Relaxed structures from a DFT study of AlH(N(CH3)3) adsorbed on Rh(111)

They can include metastable forms and reference structures, such as a clean host or a free molecule. Learned potentials proposed many of the starting structures, and made any amorphous part.

A slab (AlC3H10NRh64), relaxed in rev-vdW-DF2 with the first 32 atoms held:
79
Lattice="10.7803 0 0 -5.3901 9.336 0 0 0 25" pbc="T T F"
Rh 0 1.556 6
Rh 2.695 1.556 6
Rh 5.39 1.556 6
Rh 8.085 1.556 6
Rh -1.347 3.89 6
Rh 1.347 3.89 6
Rh 4.043 3.89 6
Rh 6.738 3.89 6
Rh -2.695 6.224 6
Rh 0 6.224 6
Rh 2.695 6.224 6
Rh 5.39 6.224 6
Rh -4.043 8.558 6
Rh -1.348 8.558 6
Rh 1.348 8.558 6
Rh 4.043 8.558 6
Rh 1.347 0.778 8.2
Rh 4.043 0.778 8.2
Rh 6.738 0.778 8.2
Rh 9.433 0.778 8.2
Rh 0 3.112 8.2
Rh 2.695 3.112 8.2
Rh 5.39 3.112 8.2
Rh 8.085 3.112 8.2
Rh -1.347 5.446 8.2
Rh 1.347 5.446 8.2
Rh 4.043 5.446 8.2
Rh 6.738 5.446 8.2
Rh -2.695 7.78 8.2
Rh 0 7.78 8.2
Rh 2.695 7.78 8.2
Rh 5.39 7.78 8.2
Rh 2.689 0.005 10.37
Rh 5.39 0.012 10.36
Rh 8.079 0.003 10.392
Rh 10.77 0.012 10.359
Rh 1.335 2.337 10.372
Rh 4.045 2.336 10.372
Rh 6.739 2.327 10.382
Rh 9.42 2.326 10.386
Rh -0.009 4.67 10.37
Rh 2.689 4.679 10.373
Rh 5.389 4.669 10.37
Rh 8.08 4.668 10.365
Rh -1.352 7.007 10.366
Rh 1.351 7.006 10.363
Rh 4.03 7.005 10.359
Rh 6.731 7.007 10.366
Rh 0.014 1.565 12.541
Rh 2.683 1.564 12.537
Rh 5.351 1.569 12.54
Rh -1.342 3.919 12.535
Rh 1.343 3.897 12.537
Rh 4.029 3.902 12.538
Rh 6.713 3.922 12.537
Rh -2.702 6.231 12.53
Rh -0.012 6.225 12.538
Rh 2.686 6.227 12.546
Rh 5.384 6.22 12.537
Rh -4.036 8.568 12.539
Rh -1.371 8.563 12.538
Rh 1.249 8.521 12.556
Rh 4.13 8.512 12.553
Rh 8.073 1.65 12.654
H 8.044 1.903 14.27
Al 2.696 9.251 14.28
H 1.858 7.122 16.147
H 3.64 7.146 16.114
N 2.727 9.055 16.272
H 4.835 9.258 16.331
H 0.617 9.208 16.396
H 9.319 1.446 16.545
H 6.885 1.416 16.59
C 2.751 7.597 16.576
C 6.894 0.346 16.839
C 9.342 0.377 16.799
H 2.773 7.448 17.668
H 6.881 0.217 17.934
H 9.39 0.254 17.894

A slab (AlC3H10NRh64), relaxed in rev-vdW-DF2 with the first 32 atoms held:
79
Lattice="10.7803 0 0 -5.3901 9.336 0 0 0 25" pbc="T T F"
Rh 0 1.556 6
Rh 2.695 1.556 6
Rh 5.39 1.556 6
Rh 8.085 1.556 6
Rh -1.347 3.89 6
Rh 1.347 3.89 6
Rh 4.043 3.89 6
Rh 6.738 3.89 6
Rh -2.695 6.224 6
Rh 0 6.224 6
Rh 2.695 6.224 6
Rh 5.39 6.224 6
Rh -4.043 8.558 6
Rh -1.348 8.558 6
Rh 1.348 8.558 6
Rh 4.043 8.558 6
Rh 1.347 0.778 8.2
Rh 4.043 0.778 8.2
Rh 6.738 0.778 8.2
Rh 9.433 0.778 8.2
Rh 0 3.112 8.2
Rh 2.695 3.112 8.2
Rh 5.39 3.112 8.2
Rh 8.085 3.112 8.2
Rh -1.347 5.446 8.2
Rh 1.347 5.446 8.2
Rh 4.043 5.446 8.2
Rh 6.738 5.446 8.2
Rh -2.695 7.78 8.2
Rh 0 7.78 8.2
Rh 2.695 7.78 8.2
Rh 5.39 7.78 8.2
Rh 5.377 0.002 10.373
Rh 8.086 0.002 10.371
Rh 1.343 2.334 10.365
Rh 4.033 2.336 10.37
Rh 6.732 2.345 10.373
Rh 9.431 2.335 10.371
Rh -0.007 4.673 10.366
Rh 2.69 4.673 10.366
Rh 5.394 4.671 10.36
Rh 8.073 4.672 10.362
Rh -1.359 7.013 10.361
Rh 1.341 7.007 10.37
Rh 4.042 7.014 10.358
Rh 6.732 7.005 10.392
Rh -2.707 9.328 10.386
Rh 5.392 9.329 10.383
Rh -0.025 1.588 12.537
Rh 2.7 1.585 12.534
Rh 5.386 1.563 12.537
Rh 8.071 1.568 12.538
Rh -1.354 3.886 12.537
Rh 1.341 3.897 12.53
Rh 4.03 3.891 12.538
Rh 6.728 3.893 12.546
Rh 0.007 6.234 12.54
Rh 2.672 6.229 12.537
Rh 5.29 6.186 12.546
Rh -1.334 8.567 12.541
Rh 1.336 8.566 12.537
Rh 4.003 8.57 12.539
Rh -2.611 6.179 12.564
Rh -4.056 8.651 12.655
Al 6.726 6.917 14.284
H -4.071 8.905 14.272
H 5.554 4.813 15.965
H 4.344 6.921 16.004
H 7.312 4.782 16.259
N 6.44 6.718 16.256
H 5.204 8.443 16.36
C 6.368 5.26 16.552
C 5.147 7.373 16.602
H -2.274 6.869 16.699
H -3.17 8.415 16.749
C -3.217 7.346 16.998
H 6.186 5.11 17.629
H 4.94 7.24 17.677
H -3.368 7.224 18.083

A slab (AlC3H10NRh64), relaxed in rev-vdW-DF2 with the first 32 atoms held:
79
Lattice="10.7803 0 0 -5.3901 9.336 0 0 0 25" pbc="T T F"
Rh 0 1.556 6
Rh 2.695 1.556 6
Rh 5.39 1.556 6
Rh 8.085 1.556 6
Rh -1.347 3.89 6
Rh 1.347 3.89 6
Rh 4.043 3.89 6
Rh 6.738 3.89 6
Rh -2.695 6.224 6
Rh 0 6.224 6
Rh 2.695 6.224 6
Rh 5.39 6.224 6
Rh -4.043 8.558 6
Rh -1.348 8.558 6
Rh 1.348 8.558 6
Rh 4.043 8.558 6
Rh 1.347 0.778 8.2
Rh 4.043 0.778 8.2
Rh 6.738 0.778 8.2
Rh 9.433 0.778 8.2
Rh 0 3.112 8.2
Rh 2.695 3.112 8.2
Rh 5.39 3.112 8.2
Rh 8.085 3.112 8.2
Rh -1.347 5.446 8.2
Rh 1.347 5.446 8.2
Rh 4.043 5.446 8.2
Rh 6.738 5.446 8.2
Rh -2.695 7.78 8.2
Rh 0 7.78 8.2
Rh 2.695 7.78 8.2
Rh 5.39 7.78 8.2
Rh 2.69 0 10.365
Rh 5.381 0.002 10.37
Rh 8.08 0.011 10.373
Rh 10.779 0.001 10.371
Rh 1.341 2.339 10.366
Rh 4.038 2.339 10.366
Rh 6.741 2.338 10.362
Rh 9.421 2.337 10.36
Rh -0.011 4.68 10.36
Rh 2.689 4.673 10.37
Rh 5.39 4.68 10.36
Rh 8.08 4.671 10.392
Rh -1.36 6.994 10.386
Rh 1.334 7.005 10.373
Rh 4.044 7.004 10.371
Rh 6.739 6.995 10.382
Rh -0.006 1.552 12.537
Rh 2.688 1.563 12.53
Rh 5.378 1.557 12.538
Rh 8.076 1.559 12.546
Rh 1.355 3.9 12.539
Rh 4.02 3.895 12.537
Rh 0.014 6.233 12.541
Rh 2.683 6.232 12.537
Rh 5.351 6.237 12.539
Rh -4.067 8.59 12.537
Rh -1.342 8.587 12.534
Rh 1.343 8.565 12.537
Rh 4.029 8.57 12.538
Rh -1.26 3.845 12.556
Rh 6.639 3.853 12.553
Rh -2.709 6.318 12.654
Al 8.086 4.585 14.281
H -2.749 6.574 14.269
H 7.351 2.38 16.086
H 9.118 2.582 16.199
H 5.89 4.326 16.236
N 8.008 4.39 16.271
H -0.706 4.808 16.488
H 6.587 5.952 16.482
C 8.154 2.941 16.584
H -1.779 6.229 16.631
C 6.687 4.889 16.741
C -1.664 5.167 16.887
H 8.102 2.791 17.675
H 6.607 4.761 17.833
H -1.683 5.042 17.982

A slab (AlC3H10NRh64), relaxed in rev-vdW-DF2 with the first 32 atoms held:
79
Lattice="10.7803 0 0 -5.3901 9.336 0 0 0 25" pbc="T T F"
Rh 0 1.556 6
Rh 2.695 1.556 6
Rh 5.39 1.556 6
Rh 8.085 1.556 6
Rh -1.347 3.89 6
Rh 1.347 3.89 6
Rh 4.043 3.89 6
Rh 6.738 3.89 6
Rh -2.695 6.224 6
Rh 0 6.224 6
Rh 2.695 6.224 6
Rh 5.39 6.224 6
Rh -4.043 8.558 6
Rh -1.348 8.558 6
Rh 1.348 8.558 6
Rh 4.043 8.558 6
Rh 1.347 0.778 8.2
Rh 4.043 0.778 8.2
Rh 6.738 0.778 8.2
Rh 9.433 0.778 8.2
Rh 0 3.112 8.2
Rh 2.695 3.112 8.2
Rh 5.39 3.112 8.2
Rh 8.085 3.112 8.2
Rh -1.347 5.446 8.2
Rh 1.347 5.446 8.2
Rh 4.043 5.446 8.2
Rh 6.738 5.446 8.2
Rh -2.695 7.78 8.2
Rh 0 7.78 8.2
Rh 2.695 7.78 8.2
Rh 5.39 7.78 8.2
Rh 2.694 0.001 10.37
Rh 5.396 0.002 10.382
Rh 8.08 0.004 10.392
Rh 10.772 0.009 10.359
Rh 1.335 2.334 10.373
Rh 4.042 2.332 10.372
Rh 6.728 2.328 10.361
Rh 9.43 2.329 10.364
Rh -0.007 4.675 10.37
Rh 2.686 4.678 10.372
Rh 5.383 4.67 10.37
Rh 8.078 4.669 10.366
Rh -1.35 7.006 10.365
Rh 1.348 7.017 10.386
Rh 4.027 7.005 10.359
Rh 6.73 7.005 10.366
Rh -0.007 1.562 12.546
Rh 2.678 1.562 12.538
Rh 5.359 1.583 12.54
Rh -1.354 3.9 12.538
Rh 1.34 3.89 12.537
Rh 4.03 3.897 12.537
Rh 6.722 3.908 12.538
Rh -2.705 6.226 12.53
Rh -0.023 6.205 12.535
Rh 2.694 6.208 12.541
Rh 5.385 6.213 12.539
Rh -4.043 8.566 12.537
Rh -1.388 8.563 12.537
Rh 8.068 1.66 12.559
Rh 4.126 8.505 12.552
Rh 1.26 8.522 12.653
Al 8.158 0.039 14.281
H 1.018 8.425 14.268
H 10.475 0.128 16.098
H 9.668 1.715 16.196
N 8.362 0.043 16.273
H 3.771 7.416 16.253
H 7.248 1.835 16.476
H 2.005 7.503 16.494
H 6.29 0.334 16.616
C 9.667 0.689 16.588
C 2.964 7.97 16.752
C 7.243 0.812 16.878
H 9.819 0.7 17.68
H 3.111 7.948 17.844
H 7.358 0.841 17.974
